Relaxed point defects in ZrSn2S4 (Pbam)

Each is one defect in a periodic cell, named by the atoms that it adds and removes. Nearby atoms may have rearranged, and its site needn't be the most stable one. Unless it was free, the lattice is the bulk crystal's, which may come from another functional.

Zr in place of one S atom (S31Sn16Zr9, charge -1, atomic moments summing to 0.6 μB), loosely relaxed in r2SCAN+rVV10:
56
Lattice="8.5006 0 7.6083 -8.5006 0 7.6083 0 -11.2744 7.6083" pbc="T T T"
S 1.048 -2.338 3.781
Zr -0.035 -0.042 3.753
Sn 2.74 -1.653 5.709
S -1.622 -0.751 5.67
S 2.561 -4.831 5.753
Sn -1.222 -3.239 5.914
S -1.135 -8.993 7.609
Zr 4.221 -5.587 7.608
Zr 1.284 -3.645 7.61
S -3.184 -3.344 7.609
S 5.359 -3.318 7.609
Zr 0.114 -0.447 7.607
Zr 8.457 -0.049 7.609
Sn -1.221 -3.239 9.305
S 1.559 -10.532 9.491
Sn 1.379 -7.896 9.474
S -5.853 -4.903 9.493
S 2.562 -4.832 9.465
Sn 7.122 -3.506 9.528
Sn -5.639 -2.229 9.536
Sn 2.74 -1.652 9.511
S -1.622 -0.751 9.545
S 6.897 -0.811 9.508
Sn -2.881 -9.052 9.563
S -2.703 -6.43 9.556
S -3.059 -3.405 11.316
S -1 -8.948 11.426
S -5.379 -7.937 11.412
S 3.12 -7.937 11.412
Zr -4.272 -5.598 11.439
Zr 4.23 -5.598 11.386
S 1.047 -2.338 11.436
S 5.442 -3.405 11.509
Zr -0.036 -0.042 11.464
S -6.941 -10.531 13.333
Sn -2.807 -9.084 13.347
Sn 5.619 -9.052 13.264
Sn -7.122 -7.896 13.35
Sn 1.398 -7.806 13.341
S -2.699 -6.408 13.329
S 5.798 -6.43 13.27
S 2.649 -4.903 13.331
Sn -1.38 -3.503 13.298
Sn 2.862 -2.229 13.288
S -1.605 -0.809 13.318
S 1.518 -10.561 13.356
S -1.04 -9.181 15.216
S -5.278 -7.975 15.216
S 3.244 -8.028 15.215
Zr 4.273 -5.686 15.217
S 1.057 -2.343 15.216
S 1.518 -10.562 17.076
Sn -2.808 -9.083 17.086
Sn 1.402 -7.806 17.089
S -2.698 -6.408 17.103
S -1.001 -8.948 19.008

Sn in place of one S atom (S31Sn17Zr8, charge -2), relaxed in r2SCAN+rVV10:
56
Lattice="8.5006 0 7.6083 -8.5006 0 7.6083 0 -11.2744 7.6083" pbc="T T T"
S -1.652 -0.672 1.934
S 1.12 -2.292 3.814
S -1.682 -0.632 5.572
Sn -1.379 -3.249 5.692
Sn 2.761 -1.655 5.741
S -1.066 -8.952 7.603
Zr -4.103 -5.696 7.603
S 5.257 -3.367 7.604
S -3.157 -3.318 7.603
Sn 0.916 -3.014 7.603
Zr -0.139 -0.243 7.603
S 1.627 -10.65 9.434
Sn 1.586 -7.87 9.397
S 2.605 -5.235 9.357
S -5.871 -5.003 9.418
Sn -5.734 -2.326 9.433
Sn -1.381 -3.249 9.513
Sn 2.754 -1.649 9.466
Sn -2.731 -8.913 9.58
S -2.61 -6.285 9.601
S 5.938 -6.309 9.622
Sn 6.883 -3.365 9.609
S -1.683 -0.63 9.634
Zr 0.026 -11.233 11.338
Zr 4.124 -5.581 11.325
S 4.879 -3.219 11.325
S -0.713 -8.808 11.378
S -5.348 -8.011 11.369
S 3.154 -8.012 11.446
S 1.118 -2.291 11.393
Zr -4.375 -5.582 11.49
S -3.62 -3.221 11.488
Sn -2.723 -8.975 13.23
Sn 5.769 -8.914 13.234
S -2.563 -6.31 13.194
S 5.89 -6.286 13.214
Sn -1.617 -3.366 13.207
S -1.652 -0.673 13.274
S -6.876 -10.648 13.382
S 1.502 -10.546 13.411
Sn -6.914 -7.864 13.417
Sn 1.487 -7.824 13.384
S 2.629 -5.003 13.398
Sn 2.763 -2.324 13.382
S -5.894 -5.234 13.459
S -1.106 -8.998 15.211
S -4.914 -8.248 15.211
S 3.47 -8.076 15.212
Zr -4.161 -5.813 15.213
S 0.771 -2.475 15.212
Zr -0.031 -0.074 15.212
S 1.499 -10.543 17.013
Sn 1.487 -7.82 17.038
Sn -2.723 -8.974 17.191
S -0.714 -8.806 19.045
Zr 0.024 -11.232 19.086

Sn in place of one S atom (S31Sn17Zr8, charge -1, atomic moments summing to 0.6 μB), loosely relaxed in r2SCAN+rVV10:
56
Lattice="8.5006 0 7.6083 -8.5006 0 7.6083 0 -11.2744 7.6083" pbc="T T T"
S -1.658 -0.673 1.938
S 1.142 -2.296 3.802
Sn -1.41 -3.338 5.647
S -1.63 -0.711 5.611
Sn 2.838 -1.554 5.659
S 2.546 -5.182 5.817
S -1.066 -8.936 7.603
Zr -4.115 -5.712 7.603
S -3.109 -3.338 7.605
S 5.237 -3.339 7.604
Sn 1.031 -2.961 7.605
Zr -0.069 -0.235 7.604
S 1.615 -10.636 9.437
Sn 1.565 -7.869 9.407
S 2.544 -5.185 9.388
S -5.876 -4.994 9.408
Sn -5.748 -2.297 9.408
Sn -2.735 -8.949 9.588
S -2.629 -6.299 9.615
S 5.875 -6.316 9.579
Sn 6.892 -3.366 9.585
Sn -1.41 -3.338 9.563
Sn 2.838 -1.554 9.551
S -1.631 -0.71 9.595
Zr 0.017 -11.261 11.342
Zr 4.111 -5.588 11.344
S -0.751 -8.838 11.411
S -5.34 -8.011 11.378
S 3.164 -8.012 11.435
S 4.93 -3.237 11.366
S 1.14 -2.297 11.406
Zr -4.389 -5.588 11.469
S -3.573 -3.236 11.451
Sn 5.767 -8.95 13.226
S -2.624 -6.315 13.236
S 5.872 -6.299 13.199
Sn -1.608 -3.366 13.233
Sn -2.729 -8.994 13.253
S -1.659 -0.673 13.271
S -6.887 -10.635 13.377
S 1.528 -10.53 13.393
Sn -6.938 -7.868 13.406
Sn 1.5 -7.792 13.374
S 2.625 -4.993 13.407
Sn 2.752 -2.294 13.406
S -1.058 -9.042 15.21
S -4.977 -8.194 15.211
S 3.465 -8.076 15.212
Zr -4.236 -5.755 15.211
S 0.75 -2.462 15.211
Zr -0.04 -0.052 15.212
S 1.527 -10.53 17.032
Sn 1.498 -7.789 17.048
Sn -2.73 -8.995 17.165
S -0.752 -8.838 19.012
Zr 0.014 -11.261 19.082

Sn in place of one Zr atom (S32Sn17Zr7, charge -2), loosely relaxed in r2SCAN+rVV10:
56
Lattice="8.5006 0 7.6083 -8.5006 0 7.6083 0 -11.2744 7.6083" pbc="T T T"
S -1.682 -0.671 2.08
S 0.939 -2.408 3.841
Zr -0.006 -0.005 3.841
S 2.633 -4.95 5.705
Sn -1.531 -3.339 5.719
Sn 2.78 -2.258 5.702
S -1.645 -0.695 5.762
S -0.884 -8.662 7.608
Zr 4.244 -5.633 7.604
S 5.23 -3.264 7.602
S -3.36 -3.245 7.604
S 0.98 -2.379 7.606
Sn -8.499 0 7.606
S -1.647 -0.694 9.448
Sn -2.666 -9.025 9.469
Sn 1.455 -8.002 9.545
S -2.621 -6.292 9.507
S -5.876 -4.986 9.515
S 2.634 -4.948 9.503
Sn -1.539 -3.35 9.492
Sn 7.029 -3.29 9.535
Sn -5.83 -2.268 9.476
Sn 2.787 -2.266 9.507
S 1.678 -10.605 9.692
S -0.958 -8.877 11.449
S -5.15 -8.023 11.391
S 3.354 -8.023 11.427
Zr -4.243 -5.645 11.407
Zr 4.254 -5.645 11.41
S -3.331 -3.266 11.39
S 5.172 -3.266 11.431
S 0.942 -2.406 11.368
Zr -0.003 -0.005 11.365
S -1.676 -0.673 13.131
Sn -2.784 -9.006 13.323
Sn -7.034 -7.987 13.274
Sn 1.543 -7.929 13.315
S -2.63 -6.327 13.325
S 5.882 -6.291 13.312
S 2.626 -4.987 13.304
Sn -1.46 -3.281 13.279
Sn 2.67 -2.261 13.342
S 1.647 -10.584 13.363
Sn 5.827 -8.999 13.351
Zr 0.005 -11.271 15.214
S -0.957 -8.887 15.213
S -5.25 -8.003 15.215
S 3.344 -8.025 15.215
Zr 4.249 -5.635 15.215
S 0.905 -2.609 15.212
S 1.648 -10.581 17.063
Sn -2.777 -9.02 17.105
Sn 1.536 -7.934 17.111
S -2.633 -6.325 17.1
S -0.958 -8.879 18.977
S 1.671 -10.606 20.737

Sn in place of one Zr atom (S32Sn17Zr7, charge -1, atomic moments summing to 0.6 μB), loosely relaxed in r2SCAN+rVV10:
56
Lattice="8.5006 0 7.6083 -8.5006 0 7.6083 0 -11.2744 7.6083" pbc="T T T"
S -1.638 -0.671 1.951
S 0.882 -2.43 3.816
Zr -0.011 -0.013 3.848
Sn -1.52 -3.352 5.729
Sn 2.758 -2.288 5.685
S -1.646 -0.687 5.747
S -0.927 -8.817 7.607
Zr 4.236 -5.625 7.604
S -3.392 -3.223 7.605
S 5.148 -3.233 7.605
S 0.988 -2.376 7.605
Sn -2.72 -9.023 9.499
Sn 1.483 -7.962 9.526
S -2.616 -6.306 9.5
S -5.883 -4.97 9.521
S 2.618 -4.966 9.52
Sn -1.524 -3.356 9.481
Sn 7.016 -3.313 9.504
Sn -5.778 -2.253 9.52
Sn 2.761 -2.291 9.523
S -1.646 -0.687 9.465
S 1.634 -10.604 9.575
S -0.928 -8.873 11.427
S -5.171 -8.027 11.407
S 3.332 -8.028 11.41
Zr -4.24 -5.652 11.408
Zr 4.262 -5.652 11.409
S -3.284 -3.276 11.405
S 5.218 -3.276 11.414
S 0.883 -2.43 11.393
Zr -0.011 -0.014 11.365
S 1.648 -10.591 13.334
Sn -2.756 -8.987 13.32
Sn 5.78 -9.022 13.321
Sn -7.015 -7.96 13.295
Sn 1.53 -7.922 13.312
S -2.619 -6.309 13.321
S 5.885 -6.308 13.319
S -5.884 -4.966 13.297
S 2.618 -4.971 13.297
Sn -1.484 -3.31 13.313
Sn 2.723 -2.251 13.296
S -1.641 -0.673 13.259
Sn -8.491 -11.27 15.211
Zr 0.013 -11.266 15.214
S -0.937 -8.878 15.213
S -5.2 -8.018 15.215
S 3.351 -8.03 15.213
Zr 4.24 -5.625 15.214
S 0.973 -2.443 15.213
S 1.648 -10.59 17.095
Sn -2.752 -8.99 17.108
Sn 1.528 -7.924 17.113
S -2.619 -6.309 17.103
S -0.926 -8.873 19
S 1.636 -10.603 20.851
